Relaxed structures: Pd5Al3 with Zn on 8 of 20 Pd sites and Ga on 6 of 12 Al sites

The cell and atoms relaxed within their starting symmetry. The learned potential PET-MAD chose the sites of any additives.

The crystal (Al6Ga6Pd12Zn8), relaxed in r2SCAN:
32
Lattice="6.9492 0.2751 0.0567 -1.6663 6.7612 -0.0621 -2.5691 -3.5797 9.7031" pbc="T T T"
Al -0.057 0.097 0.108
Zn 0.482 5.132 0.144
Pd 4.675 1.983 0.238
Ga 2.619 3.497 0.167
Pd 3.006 5.962 0.947
Al 2.483 0.862 1.1
Pd 0.323 2.565 1.139
Al 5.143 4.394 1.164
Pd 0.895 -0.669 2.423
Zn 5.724 1.174 2.526
Zn 3.653 2.728 2.599
Zn 1.421 4.469 2.58
Pd 3.41 0.269 3.511
Ga 1.139 1.853 3.514
Ga 3.827 5.413 3.487
Pd -1.043 3.439 3.571
Pd 2.807 3.414 4.91
Zn 0.115 -0.107 4.99
Al -2.054 1.567 5.015
Ga 0.606 5.023 4.953
Al 2.419 1.001 5.861
Pd 4.591 -0.568 5.955
Pd 0.204 2.48 5.976
Al -2.011 4.176 5.989
Pd 1.337 -0.863 7.239
Zn 1.862 4.169 7.286
Pd -3.075 2.136 7.43
Zn -0.883 0.613 7.454
Zn 1.43 1.662 8.295
Ga -0.655 3.35 8.3
Pd -1.14 -1.901 8.406
Ga 3.639 -0.095 8.418
